Relaxed structures from a DFT study of Si on In's site at the P core of the 90° Shockley partial in InP (F-43m)

They can include metastable forms and reference structures, such as a clean host or a free molecule. Learned potentials proposed many of the starting structures, and made any amorphous part.

The defect in the dipole's cell (In287P288Si, charge +1), relaxed in r2SCAN:
576
Lattice="20.4103 -20.5032 0.021 22.9027 20.5032 -0.0398 0 0 16.707" pbc="T T T"
P 16.27 -14.098 0.014
In 18.696 -13.24 0.012
P 11.414 -10.687 0.03
P 18.672 -10.679 0.007
In 21.089 -9.823 0.004
P 21.141 -7.262 0.003
In 8.953 -6.369 0.019
In 23.55 -6.397 -0.001
In 30.691 -6.442 0.016
P 37.692 -3.919 0.007
P 8.854 -3.814 0.017
P 23.712 -3.833 -0.004
In 3.964 -2.98 0.009
In 18.937 -2.986 -0.004
P 19.378 -0.452 -0.009
In 1.103 0.426 0.006
In 8.184 0.405 0.036
P 36.863 2.925 0.002
P 22.066 2.991 -0.014
In 39.29 3.85 -0.016
In 17.373 3.9 -0.008
P 17.438 6.445 0.001
P 24.593 6.425 -0.009
In 34.299 7.233 0.004
In 19.828 7.284 -0.009
In 27.009 7.275 -0.003
P 12.645 9.789 -0.021
P 19.839 9.835 0
P 27.051 9.832 -0.005
In 15.042 10.612 0.021
In 22.234 10.695 -0.011
In 29.473 10.68 0.012
P 29.443 13.242 -0.011
P 22.182 13.252 -0.015
In 17.391 14.029 0
In 24.587 14.107 -0.02
P 24.452 16.662 -0.036
In 19.641 17.493 -0.024
P 3.527 -0.442 0.068
In 31.829 3.724 0.127
P 31.884 6.31 0.066
P 15.012 13.162 0.068
In 14.55 0.592 0.194
In 33.144 -3.104 0.294
P 33.809 -0.58 1.035
In 12.057 0.594 1.462
P 35.911 -0.596 1.831
P 12.757 -3.722 1.929
In 12.675 -6.3 2.032
P 30.27 -0.396 1.99
In 40.848 0.449 2.045
In 25.41 0.451 1.986
P 11.423 3.037 2.012
In 6.752 3.894 2.033
In 13.784 3.941 2.045
In 9.06 7.277 2.028
P 17.62 -17.508 2.099
In 20.036 -16.646 2.1
P 19.911 -14.093 2.096
P 27.077 -14.061 2.066
In 15.012 -13.294 2.105
In 22.32 -13.237 2.092
P 15.025 -10.711 2.097
P 22.289 -10.678 2.088
P 29.443 -10.681 2.074
In 31.854 -9.91 2.081
In 10.214 -9.769 2.12
In 17.456 -9.834 2.097
In 24.689 -9.812 2.087
P 31.844 -7.367 2.08
P 17.517 -7.266 2.1
P 24.736 -7.251 2.084
P 10.233 -7.184 2.105
In 19.945 -6.407 2.092
In 27.135 -6.401 2.081
P 5.222 -3.818 2.109
P 20.109 -3.845 2.096
P 27.27 -3.827 2.073
In 36.512 -3.119 2.101
In 22.534 -2.966 2.077
In 29.68 -3.018 2.095
In 7.647 -2.916 2.143
In 15.285 -2.929 2.058
P 15.912 -0.441 2.116
P 22.972 -0.426 2.055
In 4.779 0.429 2.133
In 18.285 0.425 2.105
P 4.387 2.976 2.073
P 18.503 2.983 2.08
P 25.693 2.999 2.058
In 35.539 3.652 2.095
In 28.13 3.845 2.068
In 20.892 3.857 2.079
P 35.475 6.258 2.08
P 21 6.413 2.083
P 28.233 6.403 2.08
P 13.837 6.477 2.079
In 30.672 7.228 2.14
In 16.242 7.262 2.091
In 23.398 7.285 2.082
P 16.242 9.81 2.112
P 23.434 9.843 2.082
P 30.707 9.807 2.1
In 18.633 10.66 2.091
In 25.843 10.703 2.082
P 18.585 13.215 2.093
P 25.811 13.263 2.073
In 20.972 14.084 2.077
In 28.229 14.125 2.079
P 20.838 16.641 2.063
In 23.226 17.51 2.053
P 22.837 20.056 2.051
In 34.235 -6.587 2.204
P 7.233 -0.378 2.253
P 32.928 2.618 2.29
P 34.194 -4.046 2.356
Si 32.346 0.374 2.556
P 12.322 -0.419 3.855
In 37.123 0.43 4.043
In 28.897 0.458 4.019
P 30.691 -4.062 4.147
In 11.648 -2.885 4.088
P 26.517 -0.431 4.104
P 39.58 -0.442 4.069
P 14.92 2.973 4.118
P 7.872 3.104 4.143
In 39.294 3.844 4.14
In 10.263 3.937 4.11
P 10.253 6.481 4.118
P 24.436 16.649 4.147
In 19.64 17.518 4.14
P 21.224 -17.518 4.187
In 23.627 -16.659 4.186
P 16.272 -14.106 4.187
P 23.504 -14.104 4.18
In 18.697 -13.245 4.182
In 25.9 -13.249 4.172
P 11.418 -10.699 4.196
P 18.677 -10.686 4.179
P 25.855 -10.693 4.173
In 28.251 -9.868 4.166
In 13.831 -9.776 4.175
In 21.093 -9.828 4.176
P 21.148 -7.269 4.173
P 28.256 -7.319 4.168
P 13.862 -7.191 4.152
In 30.669 -6.598 4.175
In 16.313 -6.368 4.183
In 23.553 -6.398 4.169
In 9.032 -6.239 4.196
P 37.699 -3.899 4.199
P 16.438 -3.804 4.189
P 23.709 -3.839 4.161
P 9.067 -3.633 4.201
In 3.939 -2.991 4.188
In 18.906 -2.965 4.176
In 26.112 -2.977 4.157
P 3.534 -0.448 4.178
P 19.375 -0.433 4.231
In 1.132 0.434 4.157
In 14.719 0.4 4.193
In 21.804 0.438 4.172
P 22.081 2.991 4.162
P 29.312 2.973 4.186
P 36.846 2.963 4.173
In 17.307 3.831 4.16
In 24.49 3.866 4.153
P 31.882 6.288 4.23
P 17.405 6.391 4.178
P 24.61 6.425 4.163
In 34.299 7.218 4.171
In 12.65 7.287 4.166
In 19.798 7.251 4.171
In 27.025 7.291 4.166
P 12.638 9.83 4.17
P 19.825 9.808 4.176
P 27.077 9.856 4.165
In 15.048 10.61 4.211
In 22.22 10.678 4.171
In 29.503 10.728 4.177
P 22.173 13.236 4.166
P 29.511 13.309 4.161
In 17.393 14.044 4.184
In 24.576 14.095 4.16
In 31.805 3.702 4.344
P 15.025 13.154 4.265
In 32.987 -3.121 4.394
In 8.357 0.585 4.383
P 32.362 -0.559 4.831
In 10.844 0.586 5.652
P 30.338 -0.586 5.856
P 27.245 -3.866 6.246
In 29.644 -3.079 6.2
P 36.161 -0.511 6.166
P 22.986 -0.435 6.249
In 40.823 0.435 6.167
In 25.394 0.463 6.221
P 11.428 3.037 6.175
In 20.883 3.843 6.247
In 13.817 3.856 6.221
P 13.831 6.415 6.236
In 9.063 7.276 6.219
P 25.802 13.245 6.247
In 28.219 14.103 6.243
P 20.831 16.652 6.233
In 23.222 17.522 6.232
P 22.848 20.073 6.202
P 17.595 -17.518 6.272
In 20.018 -16.659 6.273
P 19.9 -14.102 6.273
P 27.079 -14.065 6.274
In 15.073 -13.22 6.276
In 22.311 -13.247 6.269
P 15.053 -10.656 6.26
P 22.281 -10.687 6.267
P 29.448 -10.676 6.257
In 31.851 -9.876 6.284
In 10.218 -9.772 6.282
In 17.481 -9.812 6.266
In 24.68 -9.821 6.258
P 17.535 -7.254 6.256
P 24.722 -7.263 6.259
P 31.843 -7.33 6.293
P 10.234 -7.186 6.279
In 19.959 -6.402 6.259
In 27.124 -6.429 6.259
In 12.674 -6.302 6.264
P 5.202 -3.847 6.267
P 20.119 -3.846 6.251
P 12.746 -3.718 6.269
In 36.516 -3.063 6.282
In 22.541 -2.973 6.25
In 7.614 -2.922 6.267
In 15.253 -2.912 6.299
P 6.989 -0.435 6.318
In 4.62 0.423 6.302
In 18.128 0.431 6.305
P 4.378 2.982 6.261
P 18.481 2.979 6.253
P 25.676 3.009 6.251
In 6.753 3.886 6.259
In 28.097 3.876 6.254
In 35.632 3.851 6.296
P 20.996 6.403 6.257
P 28.228 6.426 6.261
P 35.554 6.404 6.263
In 16.226 7.244 6.269
In 30.67 7.242 6.296
In 23.397 7.271 6.252
P 16.239 9.795 6.296
P 23.431 9.83 6.257
P 30.706 9.818 6.265
In 18.631 10.649 6.264
In 25.841 10.687 6.254
P 18.59 13.203 6.264
In 20.971 14.092 6.252
In 34.226 -6.503 6.353
P 15.667 -0.376 6.416
P 33.205 2.938 6.434
P 34.175 -3.945 6.456
In 33.882 0.481 6.733
P 10.574 -0.436 8.031
P 26.676 -0.428 8.238
In 37.365 0.411 8.208
In 29.152 0.465 8.175
In 25.891 -13.202 8.346
P 25.87 -10.651 8.348
In 28.273 -9.82 8.342
P 28.301 -7.262 8.349
P 13.899 -7.228 8.329
In 16.34 -6.393 8.35
In 23.552 -6.396 8.348
P 30.779 -3.852 8.345
P 16.493 -3.84 8.344
P 23.714 -3.833 8.338
In 18.938 -2.984 8.345
In 26.122 -2.958 8.325
In 11.274 -2.904 8.261
P 19.381 -0.451 8.339
P 39.744 -0.453 8.298
In 21.785 0.442 8.317
P 7.929 2.981 8.325
P 22.067 2.991 8.34
P 29.392 2.997 8.303
P 14.999 3.107 8.334
In 10.29 3.893 8.275
In 17.373 3.901 8.347
In 24.476 3.87 8.34
In 39.291 3.858 8.335
P 10.25 6.442 8.299
P 24.598 6.423 8.346
In 12.651 7.249 8.323
In 19.828 7.284 8.348
P 12.644 9.794 8.335
P 27.053 9.832 8.348
In 22.234 10.695 8.346
P 29.444 13.239 8.339
P 22.181 13.253 8.342
In 24.586 14.107 8.336
P 24.451 16.663 8.322
In 19.639 17.493 8.33
P 21.211 -17.522 8.364
In 23.611 -16.659 8.365
P 16.279 -14.089 8.368
P 23.506 -14.099 8.358
In 18.703 -13.235 8.364
P 11.419 -10.665 8.379
P 18.676 -10.674 8.359
In 13.846 -9.796 8.355
In 21.092 -9.821 8.355
P 21.143 -7.26 8.353
In 8.954 -6.368 8.371
In 30.695 -6.425 8.367
P 37.693 -3.932 8.36
P 8.854 -3.814 8.37
In 3.963 -2.98 8.365
P 3.526 -0.443 8.425
In 1.102 0.426 8.368
In 8.183 0.405 8.391
P 36.873 2.94 8.359
P 17.439 6.446 8.357
P 31.887 6.36 8.395
In 27.015 7.276 8.354
In 34.309 7.259 8.356
P 19.839 9.836 8.356
In 15.035 10.635 8.377
In 29.477 10.676 8.357
P 14.997 13.19 8.425
In 17.389 14.022 8.351
In 14.551 0.593 8.55
In 31.866 3.788 8.48
In 33.175 -3.077 8.633
P 33.912 -0.605 9.209
In 12.058 0.594 9.817
P 35.969 -0.622 10.102
P 12.76 -3.717 10.282
P 30.055 -0.495 10.341
In 25.402 0.449 10.331
P 19.908 -14.095 10.45
P 27.077 -14.061 10.419
In 22.317 -13.242 10.446
P 15.038 -10.684 10.45
P 22.283 -10.685 10.441
P 29.443 -10.679 10.426
In 31.852 -9.899 10.435
In 17.467 -9.821 10.449
In 24.682 -9.823 10.44
P 31.839 -7.356 10.435
P 24.719 -7.266 10.436
In 19.948 -6.403 10.443
In 27.116 -6.424 10.433
In 12.678 -6.295 10.385
P 27.227 -3.863 10.421
P 20.11 -3.842 10.445
In 22.534 -2.967 10.422
In 29.617 -3.038 10.432
In 15.289 -2.926 10.411
P 22.965 -0.427 10.401
In 40.834 0.448 10.416
P 4.386 2.975 10.428
P 11.423 3.038 10.365
P 18.505 2.982 10.434
P 25.708 2.995 10.41
In 35.545 3.73 10.445
In 28.154 3.835 10.423
In 6.751 3.894 10.386
In 13.784 3.943 10.399
In 20.894 3.855 10.435
P 35.508 6.322 10.43
P 21.004 6.412 10.437
P 28.243 6.398 10.433
P 13.836 6.478 10.432
In 9.06 7.279 10.381
In 16.239 7.269 10.443
In 23.402 7.282 10.437
P 23.437 9.841 10.436
In 18.631 10.663 10.446
In 25.846 10.703 10.436
P 25.812 13.262 10.428
In 20.967 14.087 10.433
In 28.232 14.121 10.433
P 20.831 16.643 10.421
In 23.221 17.512 10.41
P 22.827 20.057 10.413
P 17.615 -17.507 10.454
In 20.031 -16.649 10.455
In 15.032 -13.26 10.457
In 10.218 -9.759 10.473
P 17.522 -7.255 10.452
P 10.236 -7.176 10.459
P 5.223 -3.821 10.464
In 36.505 -3.133 10.452
In 7.647 -2.916 10.497
P 15.918 -0.439 10.47
In 4.777 0.429 10.491
In 18.293 0.423 10.458
In 30.676 7.243 10.488
P 16.237 9.819 10.463
P 30.709 9.82 10.452
P 18.58 13.217 10.45
In 34.22 -6.541 10.567
P 7.231 -0.379 10.608
P 33.035 2.888 10.613
P 34.16 -4 10.748
In 32.354 0.422 10.978
P 12.325 -0.419 12.209
In 11.65 -2.885 12.443
P 39.529 -0.439 12.429
In 28.824 0.439 12.368
In 37.046 0.424 12.38
P 21.22 -17.521 12.542
In 23.623 -16.663 12.541
P 16.271 -14.107 12.539
P 23.501 -14.108 12.535
In 25.897 -13.254 12.526
In 18.695 -13.248 12.536
P 18.674 -10.689 12.533
P 25.849 -10.701 12.527
In 28.245 -9.876 12.52
In 13.837 -9.764 12.529
In 21.089 -9.833 12.53
P 21.139 -7.274 12.527
P 28.244 -7.332 12.522
P 13.865 -7.182 12.507
In 30.654 -6.597 12.531
In 16.317 -6.363 12.537
In 23.542 -6.405 12.522
P 30.641 -4.069 12.502
P 16.443 -3.8 12.543
P 23.686 -3.847 12.515
In 3.938 -2.991 12.542
In 18.912 -2.964 12.53
In 26.085 -2.987 12.504
P 3.527 -0.449 12.535
P 26.451 -0.44 12.475
In 1.121 0.431 12.518
In 14.722 0.4 12.547
In 21.816 0.434 12.53
P 14.921 2.973 12.471
P 22.087 2.987 12.515
P 29.35 2.953 12.532
P 36.837 2.968 12.519
P 7.872 3.104 12.496
In 17.308 3.831 12.512
In 39.283 3.838 12.495
In 10.263 3.938 12.463
In 24.498 3.857 12.504
P 17.405 6.391 12.527
P 24.616 6.419 12.517
P 10.252 6.482 12.471
In 34.31 7.241 12.523
In 12.648 7.29 12.519
In 19.799 7.251 12.523
In 27.031 7.288 12.518
P 12.635 9.833 12.523
P 19.825 9.808 12.529
P 27.08 9.853 12.519
In 22.22 10.679 12.523
In 29.506 10.726 12.536
P 22.172 13.237 12.519
P 29.513 13.307 12.517
In 17.386 14.047 12.542
In 24.575 14.096 12.514
P 24.434 16.65 12.501
In 19.628 17.526 12.495
P 11.423 -10.679 12.553
In 9.034 -6.238 12.551
P 37.689 -3.896 12.558
P 9.069 -3.633 12.555
P 19.384 -0.433 12.587
P 31.88 6.351 12.603
In 15.043 10.619 12.562
P 15.016 13.164 12.616
In 8.358 0.585 12.735
In 31.837 3.778 12.686
In 32.926 -3.128 12.827
P 32.248 -0.639 13.463
In 10.846 0.586 14.005
P 30.172 -0.634 14.275
P 36.078 -0.507 14.547
In 40.786 0.427 14.525
P 11.428 3.037 14.528
P 17.588 -17.522 14.628
In 20.013 -16.664 14.628
P 19.894 -14.107 14.628
P 27.078 -14.067 14.628
In 22.306 -13.254 14.624
In 15.069 -13.222 14.626
P 15.052 -10.658 14.614
P 22.272 -10.695 14.622
P 29.446 -10.679 14.612
In 31.849 -9.878 14.638
In 10.219 -9.773 14.643
In 17.48 -9.814 14.619
In 24.671 -9.833 14.611
P 17.533 -7.255 14.611
P 24.702 -7.278 14.614
P 31.838 -7.332 14.646
P 10.235 -7.186 14.637
In 27.102 -6.456 14.611
In 19.957 -6.403 14.615
In 12.675 -6.302 14.621
P 27.182 -3.899 14.605
P 5.203 -3.848 14.62
P 20.117 -3.847 14.609
P 12.748 -3.718 14.625
In 29.566 -3.125 14.562
In 36.502 -3.056 14.638
In 22.539 -2.975 14.612
In 7.615 -2.922 14.62
P 22.985 -0.438 14.621
In 25.394 0.459 14.608
P 4.378 2.981 14.614
P 18.481 2.978 14.605
P 25.684 3.005 14.606
In 20.884 3.841 14.598
In 35.629 3.847 14.643
In 6.753 3.885 14.612
In 13.817 3.856 14.574
In 28.11 3.869 14.582
P 13.831 6.414 14.588
P 20.997 6.401 14.608
P 28.229 6.421 14.617
P 35.551 6.401 14.616
In 16.227 7.241 14.618
In 9.062 7.274 14.573
In 23.398 7.27 14.601
P 16.241 9.792 14.64
P 23.432 9.829 14.608
P 30.706 9.822 14.635
In 18.631 10.652 14.617
In 25.842 10.686 14.606
P 18.588 13.207 14.619
P 25.802 13.244 14.599
In 20.969 14.095 14.603
In 28.219 14.103 14.597
P 20.828 16.655 14.583
In 23.218 17.525 14.585
P 22.823 20.073 14.56
In 34.227 -6.522 14.721
In 15.256 -2.913 14.654
P 6.99 -0.435 14.67
In 4.622 0.423 14.654
In 18.132 0.43 14.659
In 30.666 7.246 14.678
P 34.176 -3.966 14.844
P 15.67 -0.376 14.77
P 33.205 2.94 14.801
In 33.794 0.471 15.183
P 10.574 -0.437 16.383
In 29.187 0.456 16.509
In 11.274 -2.905 16.614
P 26.706 -0.431 16.628
In 37.306 0.391 16.584
In 10.29 3.891 16.628
P 21.213 -17.523 16.716
In 23.613 -16.659 16.718
P 23.506 -14.1 16.712
In 25.89 -13.204 16.7
P 25.868 -10.653 16.702
In 13.84 -9.808 16.71
In 28.271 -9.825 16.697
P 28.295 -7.265 16.703
P 13.895 -7.238 16.685
In 16.336 -6.399 16.705
P 30.757 -3.862 16.693
P 16.491 -3.845 16.7
In 26.118 -2.955 16.694
P 39.701 -0.457 16.663
In 21.781 0.441 16.682
P 7.929 2.98 16.678
P 29.358 2.989 16.659
P 14.999 3.107 16.686
In 24.475 3.872 16.688
P 10.25 6.44 16.653
In 12.652 7.244 16.676
